Relaxed structures: Au(111) on GeO2(100) (rutile structure)

The metal film is strained to fit the substrate, and the learned potential PET-MAD placed it. DFT then relaxed the substrate's upper half and the film's two nearest planes, with the rest of the film rigid.

The strained film alone (48 Au atoms), relaxed in r2SCAN+rVV10:
48
Lattice="-4.3976 2.8686 0 -8.7952 -14.3431 0 0 0 29.6624" pbc="T T F"
Au -10.573 -12.575 16.704
Au -9.1 -10.17 16.721
Au -12.016 -9.943 16.716
Au -7.629 -7.776 16.716
Au -10.59 -7.524 16.705
Au -6.198 -5.376 16.723
Au -9.104 -5.131 16.737
Au -4.68 -3.014 16.748
Au -7.613 -2.766 16.72
Au -3.206 -0.638 16.717
Au -6.173 -0.383 16.723
Au -4.677 1.995 16.729
Au -9.004 -11.859 19.072
Au -11.927 -11.625 19.078
Au -7.545 -9.469 19.077
Au -10.469 -9.225 19.075
Au -6.08 -7.077 19.086
Au -9.012 -6.837 19.076
Au -4.603 -4.699 19.087
Au -7.541 -4.449 19.092
Au -3.126 -2.305 19.093
Au -6.061 -2.065 19.089
Au -1.657 0.089 19.077
Au -4.592 0.32 19.082
Au -8.905 -13.552 21.41
Au -7.439 -11.162 21.41
Au -10.371 -10.922 21.41
Au -5.973 -8.771 21.41
Au -8.905 -8.532 21.41
Au -4.507 -6.381 21.41
Au -7.439 -6.141 21.41
Au -3.042 -3.99 21.41
Au -5.973 -3.751 21.41
Au -1.576 -1.599 21.41
Au -4.508 -1.36 21.41
Au -3.042 1.03 21.41
Au -10.371 -12.596 23.777
Au -8.905 -10.205 23.777
Au -11.837 -9.966 23.777
Au -7.439 -7.815 23.777
Au -10.371 -7.576 23.777
Au -5.973 -5.424 23.777
Au -8.905 -5.185 23.777
Au -4.508 -3.034 23.777
Au -7.439 -2.795 23.777
Au -3.042 -0.643 23.777
Au -5.973 -0.404 23.777
Au -4.508 1.986 23.777

The substrate's slab alone (28 Ge and 56 O atoms), relaxed in r2SCAN+rVV10:
84
Lattice="-4.3976 2.8686 0 -8.7952 -14.3431 0 0 0 29.6624" pbc="T T F"
O -11.603 -11.484 5.5
O -7.205 -11.484 5.5
O -7.205 -8.616 5.5
O -7.205 -5.747 5.5
O -7.205 -2.878 5.5
O -2.808 -2.878 5.5
O -2.808 -0.01 5.5
Ge -11.084 -10.049 6.474
Ge -6.687 -10.049 6.474
Ge -6.687 -7.181 6.474
Ge -6.687 -4.312 6.474
Ge -6.687 -1.443 6.474
Ge -2.289 -1.443 6.474
Ge -2.289 1.425 6.474
O -10.009 -11.475 7.255
O -10.009 -8.606 7.255
O -5.612 -8.606 7.255
O -5.612 -5.738 7.255
O -5.612 -2.869 7.255
O -5.612 0 7.255
O -1.214 0 7.255
O -12.285 -10.042 7.864
O -7.887 -10.042 7.864
O -7.887 -7.173 7.864
O -7.887 -4.304 7.864
O -3.49 -4.304 7.864
O -3.49 -1.436 7.864
O -3.49 1.433 7.864
Ge -8.808 -11.476 8.679
Ge -8.808 -8.607 8.679
Ge -8.808 -5.738 8.679
Ge -4.41 -5.738 8.679
Ge -4.41 -2.87 8.679
Ge -4.41 -0.001 8.679
Ge -0.013 -0.001 8.679
O -9.65 -12.909 9.542
O -9.65 -10.04 9.542
O -9.65 -7.172 9.542
O -5.252 -7.172 9.542
O -5.252 -4.303 9.542
O -5.252 -1.434 9.542
O -5.252 1.434 9.542
O -11.857 -11.475 10.043
O -7.46 -11.475 10.043
O -7.46 -8.607 10.043
O -7.46 -5.738 10.043
O -7.46 -2.869 10.043
O -3.062 -2.869 10.043
O -3.062 -0.001 10.043
Ge -11.005 -10.041 10.892
Ge -6.608 -10.041 10.892
Ge -6.608 -7.172 10.892
Ge -6.608 -4.304 10.892
Ge -6.608 -1.435 10.892
Ge -2.21 -1.435 10.892
Ge -2.21 1.434 10.892
O -10.084 -11.475 11.704
O -10.084 -8.607 11.704
O -5.686 -8.607 11.704
O -5.686 -5.738 11.704
O -5.686 -2.869 11.704
O -5.686 -0.001 11.704
O -1.289 -0.001 11.704
O -12.206 -10.041 12.316
O -7.808 -10.041 12.316
O -7.808 -7.173 12.316
O -7.808 -4.304 12.316
O -3.41 -4.304 12.316
O -3.41 -1.435 12.316
O -3.41 1.433 12.316
Ge -8.886 -11.476 13.089
Ge -8.886 -8.607 13.089
Ge -8.886 -5.738 13.089
Ge -4.489 -5.738 13.089
Ge -4.489 -2.87 13.089
Ge -4.489 -0.001 13.089
Ge -0.091 -0.001 13.089
O -9.415 -12.91 14.057
O -9.415 -10.041 14.057
O -9.415 -7.173 14.057
O -5.018 -7.173 14.057
O -5.018 -4.304 14.057
O -5.018 -1.436 14.057
O -5.018 1.433 14.057

The strained film alone (48 Au atoms), relaxed in r2SCAN+rVV10:
48
Lattice="-4.3976 2.8686 0 -8.7952 -14.3431 0 0 0 29.6624" pbc="T T F"
Au -10.616 -12.554 16.359
Au -9.15 -10.163 16.36
Au -12.082 -9.924 16.36
Au -7.684 -7.773 16.359
Au -10.616 -7.534 16.359
Au -6.218 -5.382 16.36
Au -9.15 -5.143 16.359
Au -4.752 -2.992 16.36
Au -7.684 -2.753 16.36
Au -3.287 -0.601 16.36
Au -6.218 -0.362 16.359
Au -4.752 2.028 16.36
Au -9.083 -11.855 18.743
Au -12.014 -11.616 18.743
Au -7.617 -9.464 18.743
Au -10.549 -9.225 18.743
Au -6.151 -7.074 18.743
Au -9.083 -6.835 18.743
Au -4.685 -4.683 18.743
Au -7.617 -4.444 18.743
Au -3.219 -2.293 18.743
Au -6.151 -2.054 18.743
Au -1.753 0.098 18.743
Au -4.685 0.337 18.743
Au -9.012 -13.539 21.069
Au -7.547 -11.148 21.069
Au -10.478 -10.909 21.069
Au -6.081 -8.758 21.069
Au -9.012 -8.519 21.069
Au -4.615 -6.367 21.069
Au -7.547 -6.128 21.069
Au -3.149 -3.977 21.069
Au -6.081 -3.738 21.069
Au -1.683 -1.586 21.069
Au -4.615 -1.347 21.069
Au -3.149 1.043 21.069
Au -10.478 -12.583 23.436
Au -9.013 -10.192 23.436
Au -11.944 -9.953 23.436
Au -7.547 -7.802 23.436
Au -10.478 -7.563 23.436
Au -6.081 -5.411 23.436
Au -9.012 -5.172 23.436
Au -4.615 -3.021 23.436
Au -7.547 -2.782 23.436
Au -3.149 -0.63 23.436
Au -6.081 -0.391 23.436
Au -4.615 1.999 23.436
